Relaxed surfaces of LiInZn2Te4 (I-42m)

Miller indices refer to the conventional cell with roughly a = 6.3 Å, c = 12.4 Å. A slab's termination, or an adsorbate's site, needn't be the most stable one. Unless it was free, the lattice is the bulk crystal's, which may come from another functional.

A (110) slab (3 In, 3 Li, 12 Te and 6 Zn atoms), relaxed in r2SCAN with the first 8 atoms held:
24
Lattice="7.6833 0 0 -2.6025 7.2291 0 0 0 25.4412" pbc="T T F"
In 0 0 11.588
Te -0.051 2.804 11.588
Li 2.54 3.615 11.588
Te 2.425 6.327 11.588
Te 3.894 2.663 13.741
Zn 3.842 0 13.797
Zn -1.301 3.615 13.797
Te -1.249 6.278 13.853
Te -0.245 2.807 7.033
Te 2.357 6.509 7.033
Li 7.484 0.14 7.459
In 2.143 3.894 7.716
Zn -1.257 3.589 9.33
Te -1.231 6.265 9.341
Zn 1.278 7.196 9.33
Te 3.915 2.648 9.427
Te -0.097 2.637 15.957
In 2.535 3.618 16.03
Te 2.567 6.427 15.957
Li -2.45 7.122 16.262
Zn 3.446 0.142 17.664
Zn 6.115 3.938 17.664
Te 3.85 2.694 18.33
Te -1.257 6.283 18.6

A (102) slab (5 In, 5 Li, 20 Te and 10 Zn atoms), relaxed in r2SCAN:
40
Lattice="6.2479 0 0 0 17.7258 0 0 0 23.3756" pbc="T T F"
Te 4.817 2.152 6.932
Te 4.725 10.95 7.008
Te 4.518 15.678 7.066
Te 4.597 6.699 7.253
Li 5.946 13.403 7.38
Zn 5.898 17.666 7.814
In 5.953 4.386 7.927
Zn 5.921 8.868 7.886
Li 3.307 2.199 9.297
In 3.239 11.178 9.334
Te 1.599 13.442 9.341
Zn 3.308 15.52 9.342
Te 1.713 17.717 9.395
Zn 3.211 6.676 9.542
Te 1.66 8.819 9.525
Te 1.756 4.457 9.742
Zn 0.091 13.397 11.505
In 0.118 0.054 11.688
Te 4.71 2.343 11.721
Te 4.805 6.632 11.681
Li 0.041 8.917 11.688
Te 4.805 11.202 11.694
Te 4.71 15.491 11.654
Zn 0.091 4.437 11.87
Te 1.756 13.376 13.634
Zn 3.211 11.158 13.833
Te 1.66 9.014 13.851
Te 1.713 0.117 13.98
Zn 3.308 2.314 14.034
Te 1.599 4.391 14.034
In 3.239 6.655 14.042
Li 3.307 15.635 14.079
In 5.953 13.448 15.448
Zn 5.921 8.965 15.49
Zn 5.898 0.168 15.562
Li 5.946 4.43 15.996
Te 4.597 11.135 16.122
Te 4.518 2.155 16.31
Te 4.725 6.883 16.367
Te 4.817 15.681 16.443

A (001) slab (2 In, 2 Li, 8 Te and 4 Zn atoms), relaxed in r2SCAN:
16
Lattice="6.2479 0 0 0 6.2479 0 0 0 26.9121" pbc="T T F"
Te 4.544 1.37 8.577
Zn 0 3.124 8.558
Te 1.704 4.878 8.577
Li 3.124 3.124 10.207
In 0 0 10.364
Te 1.611 1.643 11.965
Te 4.637 4.605 11.965
Zn 3.124 0 13.428
Zn 0 3.124 13.484
Te 4.735 1.481 14.947
Te 1.513 4.767 14.947
In 3.124 3.124 16.548
Li 0 0 16.705
Te 1.42 1.754 18.335
Te 4.828 4.494 18.335
Zn 3.124 0 18.354

A (101) slab (6 In, 6 Li, 24 Te and 12 Zn atoms), relaxed in r2SCAN with the first 22 atoms held:
48
Lattice="7.6833 0 0 -2.6025 11.4164 0 0 0 31.1253" pbc="T T F"
Te 0.051 1.644 12.138
Te 2.591 7.352 12.138
Li 5.143 1.131 12.765
Li 0 6.839 12.765
Te 3.79 3.399 13.392
Te -1.353 9.107 13.392
Zn 1.301 2.84 14.164
Zn 3.842 8.548 14.164
Te 0.115 5.121 14.864
Te 2.656 10.829 14.864
In 5.143 4.55 15.563
In 0 10.258 15.563
Te 1.249 1.197 16.261
Te 3.79 6.905 16.261
Zn 6.444 0.551 16.961
Zn 1.301 6.26 16.961
Te 5.194 2.774 17.733
Te 0.051 8.482 17.733
Li 2.603 2.261 18.36
Li 5.143 7.969 18.36
Te 1.249 4.529 18.987
Te 3.79 10.238 18.987
Li 7.45 0.101 7.499
Te 6.295 2.449 7.716
Te 1.241 7.916 7.667
Te 2.681 4.118 9.124
Zn -0.818 7.568 9.082
Zn 4.199 2.018 9.165
Te 5.222 9.63 9.299
In 2.511 8.974 9.846
In 0.098 3.368 9.904
Te 6.324 5.661 10.732
Te 1.202 11.381 10.686
Zn 3.757 5.116 11.335
Zn -1.319 10.861 11.395
Zn 1.327 9.687 19.721
Zn 6.494 3.899 19.796
Te 2.665 0.492 20.436
Te 5.149 6.169 20.406
In 7.651 0.039 21.212
In 2.505 5.529 21.286
Te 1.204 8.008 21.82
Zn 3.867 2.192 22.015
Te 6.456 2.437 22.007
Zn -1.413 7.826 22.002
Te 2.56 3.856 23.426
Te 5.342 9.734 23.433
Li 2.817 9.022 23.647
